Relaxed structures from a DFT study of these cases:
- bis(ethylcyclopentadienyl)ruthenium adsorbed on a full inhibitor layer of 3-hexyne (bound by hexyne → C6H9* + ½ H2; 3.4 per nm²) on bare Co(0001)
- the reaction Ru(EtCp)2 → C14H17Ru* + H* (by C-H scission; Ru(EtCp)2 = bis(ethylcyclopentadienyl)ruthenium) at a full inhibitor layer of 3-hexyne (bound by hexyne → C6H9* + ½ H2; 3.4 per nm²) on bare Co(0001)
- the reaction Ru(EtCp)2 → Ru(EtCp)* + EtCp* (Ru(EtCp)2 = bis(ethylcyclopentadienyl)ruthenium) at a full inhibitor layer of 3-hexyne (bound by hexyne → C6H9* + ½ H2; 3.4 per nm²) on bare Co(0001)
- bis(ethylcyclopentadienyl)ruthenium adsorbed on a full inhibitor layer of 3-hexyne (bound by hexyne → C6H9* + ½ H2; 3.4 per nm²), less one molecule per cell, on bare Co(0001)
- the reaction Ru(EtCp)2 → C14H17Ru* + H* (by C-H scission; Ru(EtCp)2 = bis(ethylcyclopentadienyl)ruthenium) at a full inhibitor layer of 3-hexyne (bound by hexyne → C6H9* + ½ H2; 3.4 per nm²), less one molecule per cell, on bare Co(0001)
- the reaction Ru(EtCp)2 → Ru(EtCp)* + EtCp* (Ru(EtCp)2 = bis(ethylcyclopentadienyl)ruthenium) at a full inhibitor layer of 3-hexyne (bound by hexyne → C6H9* + ½ H2; 3.4 per nm²), less one molecule per cell, on bare Co(0001)

They can include metastable forms and reference structures, such as a clean host or a free molecule. Learned potentials proposed many of the starting structures, and made any amorphous part.

A slab (C44Co112H63Ru, net moment 197.6 μB), relaxed in r2SCAN+rVV10 with the first 56 atoms held:
220
Lattice="13.0347 0 0 -6.5174 11.2884 0 0 0 30" pbc="T T F"
Co 3.724 0.537 6
Co 10.242 0.537 6
Co -0.466 1.344 6
Co 6.052 1.344 6
Co 1.862 2.15 6
Co 8.38 2.15 6
Co 4.19 2.957 6
Co 10.707 2.957 6
Co 0 3.763 6
Co 6.517 3.763 6
Co 2.328 4.569 6
Co 8.845 4.569 6
Co -1.862 5.375 6
Co 4.655 5.375 6
Co 0.465 6.182 6
Co 6.983 6.182 6
Co -3.724 6.988 6
Co 2.793 6.988 6
Co -1.397 7.794 6
Co 5.121 7.794 6
Co 0.931 8.601 6
Co 7.448 8.601 6
Co -3.259 9.407 6
Co 3.259 9.407 6
Co -0.931 10.213 6
Co 5.586 10.213 6
Co -5.121 11.02 6
Co 1.397 11.02 6
Co 5.121 0.269 8.001
Co 11.638 0.269 8.001
Co 0.931 1.075 8.001
Co 7.448 1.075 8.001
Co 3.259 1.881 8.001
Co 9.776 1.881 8.001
Co -0.931 2.688 8.001
Co 5.586 2.688 8.001
Co 1.397 3.494 8.001
Co 7.914 3.494 8.001
Co 3.724 4.3 8.001
Co 10.242 4.3 8.001
Co -0.465 5.107 8.001
Co 6.052 5.107 8.001
Co 1.862 5.913 8.001
Co 8.38 5.913 8.001
Co -2.328 6.719 8.001
Co 4.19 6.719 8.001
Co 0 7.526 8.001
Co 6.517 7.526 8.001
Co -4.19 8.332 8.001
Co 2.328 8.332 8.001
Co -1.862 9.138 8.001
Co 4.655 9.138 8.001
Co 0.466 9.945 8.001
Co 6.983 9.945 8.001
Co -3.724 10.751 8.001
Co 2.793 10.751 8.001
Co -0.446 1.346 10.043
Co 1.87 2.153 10.042
Co 10.694 2.943 10.045
Co -0.014 3.807 10.028
Co 2.358 4.573 10.021
Co 4.661 5.342 10.046
Co -3.727 6.991 10.027
Co 2.795 7.007 10.03
Co -1.389 7.8 10.019
Co -0.924 10.207 10.044
Co 3.7 0.528 10.082
Co 10.252 0.546 10.083
Co 6.048 1.338 10.057
Co 8.404 2.142 10.072
Co 4.188 2.945 10.097
Co 6.526 3.733 10.068
Co 8.838 4.574 10.051
Co -1.852 5.382 10.058
Co 0.455 6.19 10.068
Co 6.976 6.181 10.079
Co 5.141 7.798 10.072
Co 0.937 8.626 10.066
Co 7.438 8.58 10.058
Co -3.274 9.437 10.058
Co 3.283 9.403 10.059
Co 5.591 10.219 10.067
Co -5.091 11.026 10.105
Co 1.408 11.015 10.052
Co -0.935 2.712 11.907
Co 1.341 3.533 11.899
Co 10.266 4.3 11.924
Co 1.889 5.899 11.941
Co -2.34 6.732 11.947
Co 4.209 6.711 11.901
Co -1.887 9.126 11.945
Co 7.016 9.936 11.945
Co 5.042 0.219 11.99
Co 11.727 0.283 12.033
Co 0.935 1.109 12.032
Co 7.468 1.118 11.991
Co 7.92 3.545 12.031
Co 5.996 5.026 12.014
Co 8.437 5.919 12.018
Co -0.016 7.59 12.006
Co -4.197 8.335 11.968
Co 2.298 8.277 12.028
Co 0.472 9.967 12.04
Co 2.782 10.7 12.002
Co 3.262 1.862 12.066
Co 9.786 1.902 12.093
Co 5.576 2.618 12.053
Co 3.702 4.318 12.094
Co -0.514 5.134 12.12
Co 6.506 7.529 12.092
Co 4.654 9.189 12.086
Co -3.733 10.704 12.272
H -2.816 8.048 12.933
C 10.18 0.482 13.432
C 6.887 6.088 13.423
C 0.019 11.268 13.416
C 5.971 1.227 13.518
C 1.7 2.396 13.486
C 2.753 3.287 13.469
C 7.519 4.865 13.505
C 0.475 6.252 13.451
C 1.52 7.144 13.504
C 4.248 10.523 13.56
C 9.727 1.613 14.147
C 3.22 4.463 14.12
C 6.428 7.222 14.129
C 0.514 10.147 14.105
C -0.393 5.388 14.169
H 2.391 5.135 14.293
C -4.062 10.827 14.29
H 2.639 0.603 14.408
H 8.675 1.583 14.409
H -1.34 9.143 14.424
H -5.142 10.698 14.41
H 5.396 7.156 14.47
H 1.533 10.258 14.466
H -0.029 2.705 14.608
H 0.08 4.504 14.591
H -1.934 6.847 14.597
H 3.32 7.184 14.592
C 0.89 2.137 14.744
H 11.047 3.243 14.737
H 9.029 4.043 14.7
H 0.562 1.097 14.785
C 7.96 4.219 14.805
H 5.28 4.574 14.808
C 2.286 7.495 14.774
H 8.385 7.74 14.78
C 5.575 1.755 14.88
H 5.603 2.835 14.85
H 7.521 3.226 14.867
H 0.046 8.217 14.919
H 2.341 8.578 14.853
H 4.73 8.923 14.914
H 7.236 9.06 14.903
C -0.358 9.218 14.883
C 4.633 10.006 14.943
H 4.516 1.505 15.023
C -1.509 5.937 15.025
C 7.35 7.989 15.023
C 10.611 2.328 15.142
H -2.322 5.22 15.15
H 5.647 10.386 15.116
C 4.267 4.63 15.191
H -3.314 9.064 15.355
C -3.336 10.151 15.443
H -2.302 10.483 15.432
H 11.437 1.688 15.455
H 4.158 5.616 15.645
H -0.488 9.554 15.921
H 7.452 1.436 15.96
H 10.044 2.6 16.038
H 4.152 3.894 15.995
H -1.134 6.178 16.03
H 2.734 10.072 16.049
C 6.38 1.274 16.086
C 1.539 2.525 16.066
H 1.715 3.6 16.121
C 7.723 4.972 16.108
H 1.768 5.823 16.089
C 1.826 6.912 16.11
H 7.178 7.757 16.08
C 3.771 10.395 16.146
H 2.494 2.017 16.206
H 6.684 5.276 16.236
H 8.342 5.866 16.158
H 6.237 0.212 16.279
H 10.278 0.179 16.322
H 0.85 7.285 16.416
H 6.962 10.047 16.776
C -3.885 10.567 16.787
H 0.894 2.238 16.899
H 2.54 7.192 16.888
H 6.064 1.825 16.975
H 7.995 4.332 16.951
H 4.176 9.915 17.042
H -3.027 6.955 17.246
C -5.229 10.483 17.285
H 4.458 0.15 17.736
H -0.694 8.332 17.82
C -3.114 11.218 17.807
C -3.263 7.331 18.231
H 7.587 6.877 18.455
Ru -3.917 9.366 18.618
C -5.277 11.072 18.587
H -0.413 5.998 18.691
C 2.554 0.238 18.912
C 8.493 7.294 18.868
C -0.863 8.115 18.879
H 0.987 6.99 19.114
C -2.33 7.962 19.117
H -6.154 11.159 19.211
C -0.084 6.859 19.277
H -0.492 8.979 19.439
H 2.849 0.732 19.825
C -4.406 7.899 20.156
H -0.243 6.623 20.331
C -3.045 8.305 20.31
H 7.841 8.024 20.884
H -2.62 8.792 21.175

A slab (C38Co112H54Ru, net moment 197.8 μB), relaxed in r2SCAN+rVV10 with the first 56 atoms held:
205
Lattice="13.0347 0 0 -6.5174 11.2884 0 0 0 30" pbc="T T F"
Co 3.724 0.537 6
Co 10.242 0.537 6
Co -0.466 1.344 6
Co 6.052 1.344 6
Co 1.862 2.15 6
Co 8.38 2.15 6
Co 4.19 2.957 6
Co 10.707 2.957 6
Co 0 3.763 6
Co 6.517 3.763 6
Co 2.328 4.569 6
Co 8.845 4.569 6
Co -1.862 5.375 6
Co 4.655 5.375 6
Co 0.465 6.182 6
Co 6.983 6.182 6
Co -3.724 6.988 6
Co 2.793 6.988 6
Co -1.397 7.794 6
Co 5.121 7.794 6
Co 0.931 8.601 6
Co 7.448 8.601 6
Co -3.259 9.407 6
Co 3.259 9.407 6
Co -0.931 10.213 6
Co 5.586 10.213 6
Co -5.121 11.02 6
Co 1.397 11.02 6
Co 5.121 0.269 8.001
Co 11.638 0.269 8.001
Co 0.931 1.075 8.001
Co 7.448 1.075 8.001
Co 3.259 1.881 8.001
Co 9.776 1.881 8.001
Co -0.931 2.688 8.001
Co 5.586 2.688 8.001
Co 1.397 3.494 8.001
Co 7.914 3.494 8.001
Co 3.724 4.3 8.001
Co 10.242 4.3 8.001
Co -0.465 5.107 8.001
Co 6.052 5.107 8.001
Co 1.862 5.913 8.001
Co 8.38 5.913 8.001
Co -2.328 6.719 8.001
Co 4.19 6.719 8.001
Co 0 7.526 8.001
Co 6.517 7.526 8.001
Co -4.19 8.332 8.001
Co 2.328 8.332 8.001
Co -1.862 9.138 8.001
Co 4.655 9.138 8.001
Co 0.466 9.945 8.001
Co 6.983 9.945 8.001
Co -3.724 10.751 8.001
Co 2.793 10.751 8.001
Co 3.728 0.548 10.046
Co -0.455 1.343 10.047
Co 6.057 1.354 10.037
Co -3.725 6.985 10.029
Co -1.389 7.808 10.025
Co -3.261 9.415 10.035
Co -0.93 10.223 10.036
Co -5.116 11.027 10.047
Co 1.41 11.027 10.042
Co 10.238 0.546 10.097
Co 1.867 2.158 10.065
Co 8.4 2.165 10.081
Co 10.695 2.94 10.059
Co 4.183 2.969 10.076
Co -0.001 3.791 10.056
Co 6.528 3.774 10.076
Co 2.34 4.579 10.083
Co 8.842 4.575 10.065
Co -1.838 5.377 10.051
Co 4.655 5.352 10.075
Co 0.471 6.185 10.092
Co 6.974 6.187 10.106
Co 2.795 7.004 10.06
Co 5.139 7.796 10.074
Co 0.942 8.609 10.068
Co 7.437 8.585 10.058
Co 3.263 9.413 10.091
Co 5.576 10.213 10.062
Co -0.933 2.686 11.926
Co 10.276 4.302 11.934
Co -2.334 6.749 11.923
Co 4.203 6.726 11.936
Co -4.17 8.347 11.939
Co 7.011 9.937 11.936
Co 5.135 0.26 11.964
Co 11.711 0.261 12.026
Co 0.942 1.066 12.02
Co 7.448 1.098 11.951
Co 3.319 1.819 12.029
Co 5.605 2.65 11.954
Co 1.341 3.497 12.008
Co 1.896 5.913 12.038
Co 8.465 5.931 12.034
Co -0.058 7.61 12.013
Co -1.871 9.156 11.954
Co 0.447 9.984 11.958
Co -3.714 10.741 11.96
Co 9.767 1.909 12.115
Co 7.901 3.554 12.072
Co 3.726 4.281 12.116
Co -0.501 5.121 12.104
Co 6.009 5.078 12.083
Co 6.514 7.56 12.11
Co 2.282 8.294 12.074
Co 4.625 9.181 12.06
Co 2.72 10.718 12.067
C 10.25 0.501 13.449
C 1.89 2.094 13.474
C 2.69 3.222 13.454
C 0.501 6.189 13.451
C 7.04 6.196 13.473
C 1.284 7.328 13.517
C 4.205 10.491 13.535
C 7.521 4.904 13.551
C 9.932 1.679 14.162
C 3.465 4.136 14.196
C -0.422 5.384 14.16
C 6.684 7.389 14.15
H -1.074 2.354 14.406
H 2.956 5.042 14.513
H -4.321 8.037 14.494
H 0.546 0.871 14.642
H 8.942 1.699 14.612
H -0.042 4.451 14.576
H -1.722 7.053 14.555
H 5.694 7.386 14.604
H -3.75 11.005 14.601
H 5.103 2.823 14.675
H 2.118 8.934 14.663
H 7.52 9.313 14.716
C 1.47 1.442 14.782
H 8.868 3.827 14.778
C 1.526 8.035 14.838
H 4.274 8.774 14.803
C 10.998 2.425 14.919
C 7.865 4.238 14.872
H -2.47 5.497 14.897
C -1.527 6.048 14.946
C 7.702 8.245 14.864
C 4.484 9.842 14.884
H 7.208 3.373 14.99
H 10.764 3.483 15.027
C 4.572 3.681 15.1
H 5.56 9.915 15.067
H 0.547 8.397 15.176
C 2.549 0.512 15.323
H 5.289 4.485 15.267
H 3.482 1.043 15.514
H 1.248 2.234 15.511
H 3.184 6.884 15.635
H -0.951 11.182 15.649
H -2.226 9.177 15.814
H 11.131 2.02 15.933
C 2.17 7.181 15.92
H 7.69 8.056 15.945
H 2.654 10.497 15.876
H -1.251 6.141 16.005
H 4.177 3.377 16.078
C 7.808 5.115 16.117
H 8.548 5.915 16.067
H 1.593 6.271 16.104
C 3.723 10.419 16.073
H 7.361 1.808 16.234
H 2.222 0.043 16.255
H 10.595 0.125 16.335
H 6.829 5.578 16.253
C -0.295 11.189 16.508
C 7.182 0.914 16.811
H 2.235 7.742 16.856
H -2.839 7.974 16.947
C -2.33 8.937 16.876
H 3.858 9.778 16.947
H 8.021 4.509 17.002
H -0.365 8.101 17.121
H -2.966 9.701 17.328
C -0.218 10.178 17.522
C -0.979 8.89 17.575
H 3.147 1.888 17.659
C 7.863 0.54 18.008
Ru 5.751 0.801 18.449
H 5.072 3.645 18.37
C 0.802 10.581 18.445
H 8.656 1.094 18.489
C 3.81 1.797 18.504
H -1.109 8.6 18.621
C 4.823 2.729 18.884
H 1.113 10.024 19.317
H -3.362 11.162 19.441
C 3.816 0.727 19.452
C 5.452 2.23 20.065
C 4.835 0.989 20.425
H 6.259 2.704 20.603
H -1.02 9.58 20.694
H -2.666 9.773 21.296
C -1.618 9.986 21.511
C 5.146 0.193 21.654
H 6.189 0.373 21.93
H -1.355 9.458 22.429
H 4.541 0.582 22.482

A slab (C38Co112H54Ru, net moment 197.8 μB), relaxed in r2SCAN+rVV10 with the first 56 atoms held:
205
Lattice="13.0347 0 0 -6.5174 11.2884 0 0 0 30" pbc="T T F"
Co 3.724 0.537 6
Co 10.242 0.537 6
Co -0.466 1.344 6
Co 6.052 1.344 6
Co 1.862 2.15 6
Co 8.38 2.15 6
Co 4.19 2.957 6
Co 10.707 2.957 6
Co 0 3.763 6
Co 6.517 3.763 6
Co 2.328 4.569 6
Co 8.845 4.569 6
Co -1.862 5.375 6
Co 4.655 5.375 6
Co 0.465 6.182 6
Co 6.983 6.182 6
Co -3.724 6.988 6
Co 2.793 6.988 6
Co -1.397 7.794 6
Co 5.121 7.794 6
Co 0.931 8.601 6
Co 7.448 8.601 6
Co -3.259 9.407 6
Co 3.259 9.407 6
Co -0.931 10.213 6
Co 5.586 10.213 6
Co -5.121 11.02 6
Co 1.397 11.02 6
Co 5.121 0.269 8.001
Co 11.638 0.269 8.001
Co 0.931 1.075 8.001
Co 7.448 1.075 8.001
Co 3.259 1.881 8.001
Co 9.776 1.881 8.001
Co -0.931 2.688 8.001
Co 5.586 2.688 8.001
Co 1.397 3.494 8.001
Co 7.914 3.494 8.001
Co 3.724 4.3 8.001
Co 10.242 4.3 8.001
Co -0.465 5.107 8.001
Co 6.052 5.107 8.001
Co 1.862 5.913 8.001
Co 8.38 5.913 8.001
Co -2.328 6.719 8.001
Co 4.19 6.719 8.001
Co 0 7.526 8.001
Co 6.517 7.526 8.001
Co -4.19 8.332 8.001
Co 2.328 8.332 8.001
Co -1.862 9.138 8.001
Co 4.655 9.138 8.001
Co 0.466 9.945 8.001
Co 6.983 9.945 8.001
Co -3.724 10.751 8.001
Co 2.793 10.751 8.001
Co 3.726 0.548 10.049
Co -0.455 1.344 10.042
Co 6.056 1.353 10.037
Co -3.727 6.982 10.032
Co -1.389 7.807 10.025
Co -3.262 9.415 10.036
Co -0.93 10.223 10.036
Co -5.116 11.027 10.046
Co 1.411 11.025 10.042
Co 10.238 0.545 10.092
Co 1.868 2.158 10.064
Co 8.399 2.163 10.079
Co 10.693 2.939 10.057
Co 4.181 2.968 10.077
Co -0.003 3.794 10.054
Co 6.528 3.773 10.077
Co 2.339 4.582 10.082
Co 8.841 4.573 10.068
Co -1.839 5.377 10.054
Co 4.656 5.35 10.077
Co 0.469 6.186 10.096
Co 6.976 6.186 10.112
Co 2.796 7.005 10.06
Co 5.142 7.793 10.076
Co 0.942 8.609 10.069
Co 7.437 8.582 10.059
Co 3.264 9.411 10.085
Co 5.578 10.214 10.058
Co 7.447 1.096 11.947
Co -0.935 2.688 11.921
Co 10.278 4.298 11.935
Co -2.334 6.749 11.925
Co 4.206 6.725 11.938
Co -4.17 8.344 11.94
Co 7.011 9.935 11.935
Co 5.133 0.261 11.963
Co 11.711 0.264 12.017
Co 0.94 1.067 12.013
Co 3.317 1.823 12.04
Co 5.6 2.652 11.954
Co 1.334 3.501 12
Co 1.893 5.92 12.039
Co 8.468 5.92 12.043
Co -0.056 7.616 12.016
Co -1.87 9.156 11.951
Co 4.631 9.177 12.046
Co 0.448 9.986 11.959
Co -3.717 10.742 11.962
Co 9.765 1.901 12.107
Co 7.9 3.547 12.076
Co 3.715 4.287 12.114
Co -0.502 5.129 12.117
Co 6.01 5.075 12.084
Co 6.524 7.554 12.123
Co 2.286 8.296 12.073
Co 2.726 10.714 12.063
C 10.248 0.49 13.452
C 1.861 2.115 13.467
C 2.687 3.223 13.454
C 0.505 6.211 13.459
C 7.05 6.173 13.486
C 1.291 7.348 13.525
C 4.233 10.493 13.521
C 7.514 4.875 13.566
C 9.908 1.671 14.152
C 3.41 4.187 14.185
C -0.422 5.415 14.174
C 6.727 7.374 14.165
H -1.097 2.307 14.437
H 2.845 5.064 14.485
H -4.259 7.968 14.49
H 0.484 0.902 14.61
H 8.911 1.685 14.587
H -0.049 4.476 14.584
H -1.7 7.096 14.596
H 5.741 7.399 14.626
H -3.833 11.023 14.572
H 5.094 2.966 14.717
H 2.094 8.976 14.677
H 7.618 9.27 14.743
C 1.411 1.464 14.765
H 8.845 3.789 14.8
H 4.288 8.767 14.774
C 4.576 9.819 14.841
C 10.957 2.456 14.895
H 10.758 3.527 14.885
C 7.844 4.202 14.892
H -2.463 5.544 14.93
C 1.546 8.047 14.85
C 7.775 8.197 14.877
H 5.665 9.818 14.929
H 5.713 0.8 14.98
H 7.186 3.336 15.017
C -1.514 6.085 14.974
C 4.547 3.832 15.094
H 5.244 4.665 15.183
H 0.566 8.359 15.231
C 2.479 0.525 15.304
H 3.415 1.052 15.487
H 1.189 2.254 15.496
H 3.263 6.916 15.555
C 6.015 0.177 15.811
H -2.054 9.863 15.804
H 11.024 2.149 15.947
C 2.262 7.201 15.893
H -1.228 6.16 16.032
H 7.771 7.996 15.956
H 2.882 10.531 15.996
H 4.185 3.59 16.101
C 7.797 5.076 16.14
H 8.554 5.861 16.098
H 1.709 6.282 16.107
C 3.962 10.428 16.092
H 2.164 0.055 16.239
C -1.157 10.276 16.243
H 10.895 0.124 16.305
H 6.827 5.556 16.278
C 7.163 0.371 16.638
H 7.87 1.184 16.564
H 2.368 7.761 16.826
H 8 4.46 17.021
H 4.167 9.784 16.952
H -2.631 7.992 17.132
C -0.423 9.718 17.34
H 3.127 2.238 17.494
H -0.176 7.622 17.529
C 0.699 10.58 17.575
Ru 5.4 0.419 17.907
C -0.709 8.431 18.047
C -2.191 8.085 18.128
C 3.762 1.831 18.265
H 1.455 10.431 18.333
H 5.44 3.305 18.371
H -2.343 7.136 18.645
C 4.985 2.396 18.736
H -2.736 8.866 18.662
H -3.85 11.265 18.875
C 3.517 0.631 18.996
H 8.158 1.947 18.974
H -0.28 8.479 19.053
H 7.537 3.501 19.532
C 5.509 1.549 19.767
C 4.591 0.458 19.922
C 7.854 2.509 19.859
H 8.724 2.638 20.505
C 6.734 1.784 20.594
H -1.818 10.936 20.627
H 7.095 0.82 20.964
H 6.45 2.364 21.482

A slab (C38Co112H54Ru, net moment 198.1 μB), relaxed in r2SCAN+rVV10 with the first 56 atoms held:
205
Lattice="13.0347 0 0 -6.5174 11.2884 0 0 0 30" pbc="T T F"
Co 3.724 0.537 6
Co 10.242 0.537 6
Co -0.466 1.344 6
Co 6.052 1.344 6
Co 1.862 2.15 6
Co 8.38 2.15 6
Co 4.19 2.957 6
Co 10.707 2.957 6
Co 0 3.763 6
Co 6.517 3.763 6
Co 2.328 4.569 6
Co 8.845 4.569 6
Co -1.862 5.375 6
Co 4.655 5.375 6
Co 0.465 6.182 6
Co 6.983 6.182 6
Co -3.724 6.988 6
Co 2.793 6.988 6
Co -1.397 7.794 6
Co 5.121 7.794 6
Co 0.931 8.601 6
Co 7.448 8.601 6
Co -3.259 9.407 6
Co 3.259 9.407 6
Co -0.931 10.213 6
Co 5.586 10.213 6
Co -5.121 11.02 6
Co 1.397 11.02 6
Co 5.121 0.269 8.001
Co 11.638 0.269 8.001
Co 0.931 1.075 8.001
Co 7.448 1.075 8.001
Co 3.259 1.881 8.001
Co 9.776 1.881 8.001
Co -0.931 2.688 8.001
Co 5.586 2.688 8.001
Co 1.397 3.494 8.001
Co 7.914 3.494 8.001
Co 3.724 4.3 8.001
Co 10.242 4.3 8.001
Co -0.465 5.107 8.001
Co 6.052 5.107 8.001
Co 1.862 5.913 8.001
Co 8.38 5.913 8.001
Co -2.328 6.719 8.001
Co 4.19 6.719 8.001
Co 0 7.526 8.001
Co 6.517 7.526 8.001
Co -4.19 8.332 8.001
Co 2.328 8.332 8.001
Co -1.862 9.138 8.001
Co 4.655 9.138 8.001
Co 0.466 9.945 8.001
Co 6.983 9.945 8.001
Co -3.724 10.751 8.001
Co 2.793 10.751 8.001
Co -0.444 1.345 10.042
Co -0.002 3.792 10.047
Co -1.841 5.376 10.043
Co -3.726 6.983 10.02
Co -1.393 7.814 10.014
Co 0.938 8.617 10.045
Co 7.439 8.583 10.047
Co -3.261 9.416 10.027
Co -5.107 11.032 10.044
Co 3.753 0.548 10.084
Co 10.249 0.545 10.091
Co 6.04 1.32 10.107
Co 8.387 2.141 10.102
Co 1.881 2.157 10.052
Co 10.692 2.936 10.052
Co 4.193 2.978 10.063
Co 6.527 3.751 10.075
Co 2.333 4.581 10.076
Co 8.84 4.566 10.058
Co 4.662 5.355 10.062
Co 0.468 6.189 10.081
Co 6.977 6.181 10.089
Co 2.792 6.999 10.051
Co 5.138 7.796 10.063
Co 3.267 9.413 10.081
Co -0.94 10.241 10.071
Co 5.583 10.212 10.054
Co 1.419 11.034 10.052
Co -0.93 2.688 11.916
Co 10.276 4.294 11.925
Co -2.335 6.744 11.908
Co 4.207 6.733 11.924
Co -4.176 8.343 11.921
Co 7.024 9.94 11.923
Co 0.469 9.973 11.936
Co 11.734 0.26 12.01
Co 0.967 1.069 12.018
Co 7.434 1.09 12.026
Co 3.31 1.858 12.021
Co 5.58 2.654 11.979
Co 1.333 3.489 11.989
Co 1.889 5.933 12.046
Co 8.465 5.93 12.016
Co -0.073 7.626 11.986
Co 2.294 8.3 12.039
Co -1.876 9.148 11.973
Co -3.707 10.76 11.978
Co 9.787 1.906 12.108
Co 7.908 3.552 12.063
Co 3.685 4.331 12.085
Co -0.493 5.119 12.086
Co 6.012 5.074 12.054
Co 6.512 7.555 12.086
Co 4.639 9.182 12.052
Co 2.752 10.721 12.055
Co 5.188 0.236 12.335
H -2.442 10.372 13.034
C 10.286 0.503 13.444
C 7.043 6.192 13.445
C 0.407 6.274 13.437
C 1.916 2.17 13.489
C 2.718 3.291 13.465
C 7.525 4.901 13.526
C 1.266 7.35 13.478
C 4.254 10.498 13.53
C 5.916 0.757 14.144
C 3.217 4.457 14.104
C -0.462 5.392 14.126
C 6.691 7.388 14.118
C 10.045 1.703 14.153
H -0.971 2.476 14.28
H 2.421 5.156 14.355
H -2.014 6.848 14.352
H -4.312 7.991 14.438
H 2.403 8.829 14.507
H 0.567 0.926 14.62
H 9.064 1.794 14.609
H 0.004 4.52 14.583
H 5.712 7.388 14.589
H 7.573 9.307 14.636
H 4.114 1.943 14.728
H 8.89 3.842 14.744
H 5.24 3.997 14.726
C 1.621 8.104 14.74
H 1.383 11.133 14.661
C 1.527 1.436 14.761
C 7.876 4.231 14.842
H -2.51 5.237 14.835
C -1.671 5.932 14.842
C 7.723 8.238 14.811
H 4.472 8.786 14.798
H 2.271 0.641 14.871
C 11.166 2.375 14.9
C 4.608 9.867 14.872
C 7.075 0.469 14.972
C 5.087 1.575 14.997
H 7.244 3.348 14.966
C 4.388 4.594 15.033
H -2.371 8.699 14.973
H 0.744 8.71 14.997
H 5.681 10.016 15.021
H 4.709 5.637 15.066
H 10.885 3.37 15.24
H 3.014 6.763 15.723
H 11.461 1.801 15.789
H 0.811 3.123 15.944
H -1.446 6.178 15.889
C 2.056 7.245 15.919
H 7.72 8.074 15.896
C -2.227 9.155 15.938
C 1.502 2.282 16.028
H 8.487 5.954 16.009
H 2.779 10.234 15.993
H 4.113 4.305 16.058
C 7.802 5.109 16.084
H 1.324 6.462 16.137
C 3.855 10.37 16.096
H -4.03 10.466 16.138
Ru -1.161 11.042 16.128
C 6.999 1.175 16.23
C 5.747 1.86 16.23
H 6.797 5.502 16.248
H 10.553 0.138 16.281
H 2.493 2.683 16.251
C -3.091 10.119 16.538
H -0.313 8.253 16.674
H 2.173 7.861 16.811
C -1.12 8.952 16.818
H 1.187 1.673 16.879
H 8.881 1.923 16.875
H 5.37 2.491 17.021
H 8.088 4.525 16.961
H 4.177 9.813 16.98
C 8.054 1.326 17.286
H 8.486 0.354 17.526
C -2.501 10.529 17.769
C -1.282 9.801 17.957
H 1.465 9.67 18.177
H 7.256 3.026 18.383
H -2.908 11.255 18.459
C 7.551 1.991 18.561
H 0.874 8.135 18.811
H 6.68 1.467 18.957
C 0.942 9.205 19.015
C -0.44 9.816 19.194
H 8.327 1.994 19.329
H -0.355 10.841 19.562
H 1.548 9.335 19.912
H -0.977 9.264 19.977
